Relaxed crystal structures

Rb2KMoF6 (Fm-3m), relaxed in PBE:
{"group": "Fm-3m", "cell": {"a": 9.218}, "sites": [["Rb", "8c", 0.25, 0.25, 0.25], ["K", "4a", 0, 0, 0], ["Mo", "4b", 0.5, 0.5, 0.5], ["F", "24e", 0.2758, 0, 0]]}

KMoF4 (Cmcm), relaxed in PBE:
{"group": "Cmcm", "cell": {"a": 4.135, "b": 12.863, "c": 7.961}, "sites": [["K", "4c", 0, 0.2705, 0.25], ["Mo", "4a", 0, 0, 0], ["F", "4b", 0.5, 0, 0], ["F", "4c", 0, 0.0471, 0.25], ["F", "8f", 0, 0.1546, 0.9439]]}

KMoF5 (P4/mmm), relaxed in PBE:
{"group": "P4/mmm", "cell": {"a": 5.686, "c": 4.06}, "sites": [["K", "1a", 0, 0, 0], ["Mo", "1d", 0.5, 0.5, 0.5], ["F", "1c", 0.5, 0.5, 0], ["F", "4k", 0.259, 0.259, 0.5]]}

K3Mo2F9 (R3m), relaxed in PBE:
{"group": "R3m", "cell": {"a": 6.388, "c": 19.808}, "sites": [["K", "3a", 0, 0, 0.992], ["K", "3a", 0, 0, 0.2163], ["K", "3a", 0, 0, 0.7735], ["Mo", "3a", 0, 0, 0.3954], ["Mo", "3a", 0, 0, 0.5046], ["F", "9b", 0.153, 0.847, 0.344], ["F", "9b", 0.8266, 0.1734, 0.4467], ["F", "9b", 0.1618, 0.8382, 0.5473]]}

KMoF4 (Immm), relaxed in PBE:
{"group": "Immm", "cell": {"a": 4.126, "b": 6.368, "c": 15.752}, "sites": [["K", "4i", 0, 0, 0.322], ["Mo", "4i", 0, 0, 0.0772], ["F", "4g", 0, 0.2642, 0], ["F", "4j", 0.5, 0, 0.091], ["F", "8l", 0, 0.2234, 0.168]]}

KMo2F7 (P2/m), relaxed in PBE:
{"group": "P2/m", "cell": {"a": 6.061, "b": 4.11, "c": 7.769, "beta": 82.82}, "sites": [["K", "1f", 0, 0.5, 0.5], ["Mo", "2m", 0.1626, 0, 0.0774], ["F", "2n", 0.1858, 0.5, 0.0936], ["F", "2m", 0.8371, 0, 0.1911], ["F", "2m", 0.2053, 0, 0.3269], ["F", "1d", 0.5, 0, 0]]}

KCrMoF7 (P21/m), relaxed in PBE:
{"group": "P2_1/m", "cell": {"a": 6.598, "b": 8.006, "c": 8.059, "beta": 75.85}, "sites": [["K", "2c", 0, 0, 0.5], ["Mo", "2e", 0.1922, 0.25, 0.0809], ["Cr", "2e", 0.8096, 0.25, 0.9105], ["F", "4f", 0.1866, 0.5077, 0.0884], ["F", "2e", 0.8686, 0.25, 0.1422], ["F", "2e", 0.1161, 0.25, 0.8405], ["F", "2e", 0.5124, 0.25, 1.0005], ["F", "2e", 0.2054, 0.25, 0.3258], ["F", "2e", 0.7969, 0.25, 0.6819]]}

KBaMoF6 (Cmcm), relaxed in PBE:
{"group": "Cmcm", "cell": {"a": 5.892, "b": 18.999, "c": 5.895}, "sites": [["K", "4c", 0, 0.5771, 0.25], ["Ba", "4c", 0, 0.9236, 0.25], ["Mo", "4c", 0, 0.25, 0.25], ["F", "8d", 0.25, 0.25, 0], ["F", "4c", 0, 0.143, 0.25], ["F", "4c", 0, 0.3571, 0.25], ["F", "8e", 0.239, 0, 0]]}

KMoF6 (P42/mcm), relaxed in PBE:
{"group": "P4_2/mcm", "cell": {"a": 5.381, "c": 9.859}, "sites": [["K", "2d", 0.5, 0.5, 0.25], ["Mo", "2a", 0, 0, 0], ["F", "4j", 0.2532, 0.2532, 0.5], ["F", "8o", 0.1802, 0.1802, 0.132]]}
